Trigonal V2AgTe4 from first principles

V2AgTe4 was modelled from Nb2AgTe4 (P3m1; itself a constructed crystal) by replacing Nb by V.

How was it computed?
We optimised the atoms and lattice with plane-wave r2SCAN+rVV10 in VASP, keeping the symmetry. For comparison we relaxed it with rev-vdW-DF2 (VASP).

Computing times, on virtual CPUs of a shared Intel Xeon server
Method | k-points | One run
r2SCAN+rVV10 (VASP) | 12×12×3 | not given
rev-vdW-DF2 (VASP) | 12×12×3 | not given
PBEsol+DMFT (w2dynamics) | 10×10×2 | 13 min on 8 CPUs
One run is the wall time to compute the 7-atom cell from scratch, at fixed geometry with those k-points, plus any analysis of its bands, orbitals and charges, which differs between methods. DMFT's k-points and times are for primitive cells, which can have fewer atoms, and one run covers its bands and all the iterations of its loop.

A machine-learned potential finds that this structure, once disturbed, distorts and gains at least 17 meV per atom. r2SCAN+rVV10 tends to overstate a metal's moments. The density of states is a broadened average over interpolated bands, and can be 20% or more from the value at the Fermi level itself. The spins were started parallel, and another order may lie lower.

Where are the atoms?
The crystal is trigonal (P3m1). Its primitive cell in extended XYZ format, in Å:
7
Lattice="3.7622 0 0 -1.8811 3.2581 0 0 0 14.7527" pbc="T T T"
V 0 0 3.687
V 0 2.172 10.432
Ag 0 0 0.019
Te 0 0 8.762
Te 0 0 12.092
Te 0 2.172 1.964
Te 0 2.172 5.354

What does the calculation predict?
Method | Formation energy (eV/atom) | Spin moment per atom (μB) | Volume per atom (Å³) | Density of states at E_F (states/eV per atom)
r2SCAN+rVV10 | −0.297 | 0.43 | 25.83 | 0.41
rev-vdW-DF2 | −0.190 | 0.08 | 24.04 | 0.68

It has no band gap in r2SCAN+rVV10, and the states at the Fermi level are mainly V d. The hybrid HSE06 in the program VASP has no result, as it failed a test of convergence. Dynamical mean-field theory (PBEsol+DMFT in w2dynamics; U = 4.9 eV and J = 0.64 eV on V d; a static U of 2 eV on Te p) describes the paramagnet at 600 K. Such results depend on U and J, and some true Mott insulators stay metals. The paramagnet is a metal whose quasiparticles are damped, so its mass enhancement is rough. It has a mass enhancement of 2.3 and unscreened d moments of up to 1.1 μB.